Relaxed structures from a DFT study of BHOH adsorbed on Mo(321)

They can include metastable forms and reference structures, such as a clean host or a free molecule. Learned potentials proposed many of the starting structures, and made any amorphous part.

A slab (BH2Mo66O), relaxed in rev-vdW-DF2 with the first 30 atoms held:
70
Lattice="9.9571 0 0 -1.9914 11.1768 0 0 0 25" pbc="T T F"
Mo 0 0 6
Mo 7.966 1.863 6
Mo 5.974 3.726 6
Mo 3.983 5.588 6
Mo 1.991 7.451 6
Mo 0 9.314 6
Mo 2.987 0.532 6.841
Mo 0.996 2.395 6.841
Mo 8.961 4.258 6.841
Mo 6.97 6.121 6.841
Mo 4.978 7.983 6.841
Mo 2.987 9.846 6.841
Mo 5.974 1.065 7.683
Mo 3.983 2.927 7.683
Mo 1.991 4.79 7.683
Mo 0 6.653 7.683
Mo 7.966 8.516 7.683
Mo 5.974 10.379 7.683
Mo 8.961 1.597 8.525
Mo 6.97 3.46 8.525
Mo 4.978 5.322 8.525
Mo 2.987 7.185 8.525
Mo 0.996 9.048 8.525
Mo -0.996 10.911 8.525
Mo 3.983 0.266 9.366
Mo 1.991 2.129 9.366
Mo 0 3.992 9.366
Mo 7.966 5.854 9.366
Mo 5.974 7.717 9.366
Mo 3.983 9.58 9.366
Mo 6.991 0.788 10.217
Mo 5.001 2.651 10.22
Mo 3.006 4.513 10.216
Mo 1.009 6.377 10.189
Mo -0.974 8.239 10.217
Mo 6.991 10.108 10.216
Mo 0.041 1.307 11.073
Mo 8.008 3.167 11.07
Mo 6.016 5.038 11.076
Mo 4.022 6.889 11.051
Mo 2.036 8.752 11.08
Mo 0.038 10.621 11.071
Mo 3.023 1.827 11.91
Mo 1.041 3.701 11.911
Mo -0.963 5.572 11.906
Mo 7.017 7.443 11.899
Mo 5.012 9.28 11.918
Mo 3.026 11.146 11.91
Mo 1.988 6.12 12.737
Mo 7.997 0.517 12.769
Mo 6.007 2.378 12.784
Mo 4.017 4.222 12.774
Mo 0.018 7.979 12.767
Mo 7.985 9.844 12.776
Mo 0.967 1.091 13.498
Mo 8.967 2.943 13.492
Mo 6.968 4.796 13.474
Mo 4.926 6.625 13.546
Mo 2.938 8.537 13.521
Mo 0.96 10.39 13.488
Mo 3.95 1.57 14.235
Mo -0.062 5.333 14.221
Mo 7.937 7.18 14.218
Mo 5.95 9.045 14.224
Mo 3.954 10.877 14.225
Mo 2.079 3.472 14.27
B 3.171 5.738 14.675
H 4.283 6.205 15.233
O 2.465 5.1 15.804
H 3.032 4.901 16.577

A slab (BH2Mo66O), relaxed in rev-vdW-DF2 with the first 30 atoms held:
70
Lattice="9.9571 0 0 -1.9914 11.1768 0 0 0 25" pbc="T T F"
Mo 0 0 6
Mo 7.966 1.863 6
Mo 5.974 3.726 6
Mo 3.983 5.588 6
Mo 1.991 7.451 6
Mo 0 9.314 6
Mo 2.987 0.532 6.841
Mo 0.996 2.395 6.841
Mo 8.961 4.258 6.841
Mo 6.97 6.121 6.841
Mo 4.978 7.983 6.841
Mo 2.987 9.846 6.841
Mo 5.974 1.065 7.683
Mo 3.983 2.927 7.683
Mo 1.991 4.79 7.683
Mo 0 6.653 7.683
Mo 7.966 8.516 7.683
Mo 5.974 10.379 7.683
Mo 8.961 1.597 8.525
Mo 6.97 3.46 8.525
Mo 4.978 5.322 8.525
Mo 2.987 7.185 8.525
Mo 0.996 9.048 8.525
Mo -0.996 10.911 8.525
Mo 3.983 0.266 9.366
Mo 1.991 2.129 9.366
Mo 0 3.992 9.366
Mo 7.966 5.854 9.366
Mo 5.974 7.717 9.366
Mo 3.983 9.58 9.366
Mo 6.991 0.787 10.216
Mo 4.998 2.652 10.221
Mo 3.006 4.512 10.218
Mo 1.014 6.378 10.199
Mo -0.973 8.239 10.216
Mo 6.991 10.109 10.214
Mo 0.042 1.308 11.073
Mo 8.008 3.164 11.066
Mo 6.013 5.038 11.074
Mo 4.019 6.888 11.05
Mo 2.037 8.753 11.081
Mo 0.039 10.621 11.072
Mo 3.021 1.827 11.914
Mo 1.043 3.701 11.91
Mo -0.97 5.57 11.9
Mo 7.019 7.446 11.895
Mo 5.014 9.283 11.915
Mo 3.026 11.147 11.91
Mo 1.988 6.119 12.748
Mo 7.996 0.519 12.769
Mo 6.003 2.379 12.781
Mo 4.011 4.225 12.788
Mo 0.019 7.977 12.773
Mo 7.989 9.845 12.773
Mo 0.966 1.097 13.498
Mo 8.961 2.928 13.492
Mo 6.967 4.793 13.466
Mo 4.94 6.632 13.543
Mo 2.943 8.541 13.52
Mo 0.963 10.389 13.489
Mo 3.954 1.564 14.232
Mo -0.08 5.323 14.193
Mo 7.939 7.185 14.22
Mo 5.955 9.05 14.223
Mo 3.959 10.876 14.226
Mo 2.075 3.486 14.289
B 3.289 5.67 14.69
H 4.38 6.226 15.239
O 2.671 4.995 15.849
H 2.021 5.542 16.33

A slab (BH2Mo66O), relaxed in rev-vdW-DF2 with the first 30 atoms held:
70
Lattice="9.9571 0 0 -1.9914 11.1768 0 0 0 25" pbc="T T F"
Mo 0 0 6
Mo 7.966 1.863 6
Mo 5.974 3.726 6
Mo 3.983 5.588 6
Mo 1.991 7.451 6
Mo 0 9.314 6
Mo 2.987 0.532 6.841
Mo 0.996 2.395 6.841
Mo 8.961 4.258 6.841
Mo 6.97 6.121 6.841
Mo 4.978 7.983 6.841
Mo 2.987 9.846 6.841
Mo 5.974 1.065 7.683
Mo 3.983 2.927 7.683
Mo 1.991 4.79 7.683
Mo 0 6.653 7.683
Mo 7.966 8.516 7.683
Mo 5.974 10.379 7.683
Mo 8.961 1.597 8.525
Mo 6.97 3.46 8.525
Mo 4.978 5.322 8.525
Mo 2.987 7.185 8.525
Mo 0.996 9.048 8.525
Mo -0.996 10.911 8.525
Mo 3.983 0.266 9.366
Mo 1.991 2.129 9.366
Mo 0 3.992 9.366
Mo 7.966 5.854 9.366
Mo 5.974 7.717 9.366
Mo 3.983 9.58 9.366
Mo 6.986 0.788 10.191
Mo 5 2.652 10.218
Mo 3.007 4.515 10.215
Mo 1.016 6.377 10.216
Mo -0.975 8.246 10.217
Mo 6.988 10.104 10.213
Mo 0.046 1.294 11.069
Mo 8.008 3.167 11.074
Mo 6.013 5.033 11.069
Mo 4.022 6.893 11.072
Mo 2.028 8.758 11.068
Mo 0.045 10.631 11.076
Mo 3.029 1.839 11.909
Mo 1.031 3.683 11.915
Mo -0.958 5.571 11.903
Mo 7.005 7.423 11.91
Mo 5.009 9.291 11.883
Mo 3.03 11.162 11.909
Mo 7.973 0.528 12.752
Mo 5.994 2.386 12.766
Mo 3.991 4.256 12.776
Mo 2.004 6.111 12.767
Mo 0.03 7.976 12.778
Mo 8.016 9.822 12.769
Mo 8.916 2.982 13.476
Mo 6.929 4.815 13.486
Mo 4.93 6.658 13.496
Mo 2.992 8.535 13.481
Mo 0.997 10.407 13.492
Mo 0.947 1.022 13.564
Mo 3.992 1.569 14.232
Mo 1.988 3.455 14.211
Mo -0.024 5.307 14.218
Mo 7.938 7.153 14.234
Mo 6.025 9.052 14.246
Mo 3.945 10.93 14.244
B 6.967 11.066 14.738
O 9.796 0.785 15.538
H 6.595 10.137 15.634
H 0.327 0.343 16.262

A slab (BH2Mo66O), relaxed in rev-vdW-DF2 with the first 30 atoms held:
70
Lattice="9.9571 0 0 -1.9914 11.1768 0 0 0 25" pbc="T T F"
Mo 0 0 6
Mo 7.966 1.863 6
Mo 5.974 3.726 6
Mo 3.983 5.588 6
Mo 1.991 7.451 6
Mo 0 9.314 6
Mo 2.987 0.532 6.841
Mo 0.996 2.395 6.841
Mo 8.961 4.258 6.841
Mo 6.97 6.121 6.841
Mo 4.978 7.983 6.841
Mo 2.987 9.846 6.841
Mo 5.974 1.065 7.683
Mo 3.983 2.927 7.683
Mo 1.991 4.79 7.683
Mo 0 6.653 7.683
Mo 7.966 8.516 7.683
Mo 5.974 10.379 7.683
Mo 8.961 1.597 8.525
Mo 6.97 3.46 8.525
Mo 4.978 5.322 8.525
Mo 2.987 7.185 8.525
Mo 0.996 9.048 8.525
Mo -0.996 10.911 8.525
Mo 3.983 0.266 9.366
Mo 1.991 2.129 9.366
Mo 0 3.992 9.366
Mo 7.966 5.854 9.366
Mo 5.974 7.717 9.366
Mo 3.983 9.58 9.366
Mo 6.993 0.79 10.219
Mo 5 2.652 10.22
Mo 3.003 4.512 10.211
Mo 1.007 6.376 10.186
Mo -0.972 8.243 10.215
Mo 6.993 10.106 10.22
Mo 0.045 1.308 11.079
Mo 8.01 3.167 11.076
Mo 6.016 5.027 11.062
Mo 4.032 6.888 11.063
Mo 2.031 8.755 11.066
Mo 0.042 10.617 11.07
Mo 3.022 1.833 11.915
Mo 1.023 3.716 11.917
Mo -0.967 5.578 11.884
Mo 6.999 7.431 11.908
Mo 5.013 9.29 11.909
Mo 3.024 11.143 11.906
Mo 2.016 6.121 12.73
Mo 7.991 0.516 12.773
Mo 6.011 2.37 12.779
Mo 4.03 4.223 12.756
Mo 0.008 7.967 12.764
Mo 7.986 9.846 12.772
Mo 0.983 1.078 13.49
Mo 8.961 2.961 13.496
Mo 6.959 4.806 13.479
Mo 4.944 6.654 13.492
Mo 2.958 8.508 13.504
Mo 0.97 10.385 13.49
Mo 3.979 1.556 14.239
Mo 7.912 7.181 14.23
Mo 5.956 9.018 14.225
Mo 3.957 10.871 14.221
Mo 2.067 3.487 14.253
Mo -0.075 5.348 14.272
B 2.166 5.747 14.969
H 2.746 4.757 15.575
H 1.119 7.313 15.691
O 1.295 6.376 15.933

A slab (BH2Mo66O), relaxed in rev-vdW-DF2 with the first 30 atoms held:
70
Lattice="9.9571 0 0 -1.9914 11.1768 0 0 0 25" pbc="T T F"
Mo 0 0 6
Mo 7.966 1.863 6
Mo 5.974 3.726 6
Mo 3.983 5.588 6
Mo 1.991 7.451 6
Mo 0 9.314 6
Mo 2.987 0.532 6.841
Mo 0.996 2.395 6.841
Mo 8.961 4.258 6.841
Mo 6.97 6.121 6.841
Mo 4.978 7.983 6.841
Mo 2.987 9.846 6.841
Mo 5.974 1.065 7.683
Mo 3.983 2.927 7.683
Mo 1.991 4.79 7.683
Mo 0 6.653 7.683
Mo 7.966 8.516 7.683
Mo 5.974 10.379 7.683
Mo 8.961 1.597 8.525
Mo 6.97 3.46 8.525
Mo 4.978 5.322 8.525
Mo 2.987 7.185 8.525
Mo 0.996 9.048 8.525
Mo -0.996 10.911 8.525
Mo 3.983 0.266 9.366
Mo 1.991 2.129 9.366
Mo 0 3.992 9.366
Mo 7.966 5.854 9.366
Mo 5.974 7.717 9.366
Mo 3.983 9.58 9.366
Mo 6.993 0.793 10.216
Mo 5.002 2.651 10.218
Mo 3.009 4.518 10.218
Mo 1.016 6.378 10.218
Mo -0.978 8.238 10.214
Mo 6.99 10.104 10.217
Mo 0.038 1.303 11.069
Mo 8.007 3.173 11.073
Mo 6.017 5.029 11.081
Mo 4.018 6.896 11.063
Mo 2.028 8.755 11.068
Mo 0.034 10.619 11.071
Mo 3.021 1.836 11.903
Mo 1.035 3.703 11.907
Mo -0.955 5.573 11.917
Mo 6.996 7.435 11.887
Mo 5.002 9.301 11.9
Mo 3.027 11.159 11.906
Mo 7.993 0.515 12.775
Mo 5.997 2.379 12.776
Mo 4.004 4.24 12.767
Mo 2.025 6.106 12.776
Mo 0.051 7.975 12.761
Mo 7.991 9.809 12.772
Mo 0.957 1.08 13.481
Mo 8.933 2.945 13.482
Mo 6.941 4.795 13.494
Mo 4.954 6.655 13.496
Mo 2.974 8.554 13.481
Mo 0.962 10.404 13.487
Mo 3.952 1.562 14.221
Mo 1.979 3.429 14.218
Mo -0.016 5.308 14.228
Mo 5.92 9.038 14.236
Mo 3.97 10.887 14.238
Mo 7.935 7.149 14.277
B 6.191 6.941 15.603
H 7.413 6.612 15.995
H 4.418 6.937 16.482
O 5.344 6.687 16.654
